Relaxed crystal structures

Ca3CoNb2O9 (P21/c), relaxed in r2SCAN+U:
{"group": "P2_1/c", "cell": {"a": 9.61, "b": 5.442, "c": 16.605, "beta": 124.26}, "sites": [["Ca", "4e", 0.0484, 0.0154, 0.3998], ["Ca", "4e", 0.2858, 0.5068, 0.772], ["Ca", "4e", 0.3774, 0.0187, 0.0676], ["Co", "2a", 0, 0, 0], ["Co", "2d", 0.5, 0, 0.5], ["Nb", "4e", 0.1754, 0.5039, 0.3393], ["Nb", "4e", 0.3277, 0.5109, 0.1603], ["O", "4e", 0.045, 0.7049, 0.7492], ["O", "4e", 0.1077, 0.5966, 0.4241], ["O", "4e", 0.16, 0.1891, 0.5537], ["O", "4e", 0.188, 0.7019, 0.6196], ["O", "4e", 0.2291, 0.0898, 0.7387], ["O", "4e", 0.2788, 0.2053, 0.4116], ["O", "4e", 0.3782, 0.6922, 0.4093], ["O", "4e", 0.4356, 0.6006, 0.0963], ["O", "4e", 0.4853, 0.2088, 0.2193]]}

Ca2CoTeO6 (P21/c), relaxed in r2SCAN+U:
{"group": "P2_1/c", "cell": {"a": 5.45, "b": 5.613, "c": 9.418, "beta": 125.03}, "sites": [["Ca", "4e", 0.2348, 0.0548, 0.7487], ["Co", "2a", 0, 0, 0], ["Te", "2d", 0.5, 0, 0.5], ["O", "4e", 0.1676, 0.1914, 0.454], ["O", "4e", 0.2607, 0.7168, 0.4468], ["O", "4e", 0.3568, 0.0331, 0.2602]]}

MgCoAs2O7 (P21/c), relaxed in r2SCAN+U:
{"group": "P2_1/c", "cell": {"a": 7.208, "b": 8.527, "c": 9.572, "beta": 114.73}, "sites": [["Mg", "4e", 0.2319, 0.0691, 0.1132], ["Co", "4e", 0.3065, 0.0573, 0.6722], ["As", "4e", 0.0458, 0.736, 0.7319], ["As", "4e", 0.4774, 0.7289, 0.0365], ["O", "4e", 0.0169, 0.5921, 0.6059], ["O", "4e", 0.1471, 0.2446, 0.7139], ["O", "4e", 0.0992, 0.5925, 0.1776], ["O", "4e", 0.2426, 0.6663, 0.901], ["O", "4e", 0.3642, 0.2414, 0.551], ["O", "4e", 0.4501, 0.5998, 0.6118], ["O", "4e", 0.4763, 0.0796, 0.3394]]}

MgCoAs2O7 (C2), relaxed in r2SCAN+U:
{"group": "C2", "cell": {"a": 6.595, "b": 8.517, "c": 4.779, "beta": 103.42}, "sites": [["Mg", "2a", 0, 0.31, 0], ["Co", "2a", 0, 0.6898, 0], ["As", "4c", 0.2299, -0.0087, 0.4034], ["O", "2b", 0, -0.0516, 0.5], ["O", "4c", 0.6016, -0.001, 0.2737], ["O", "4c", 0.2545, 0.3303, 0.7945], ["O", "4c", 0.2828, 0.6572, 0.7831]]}
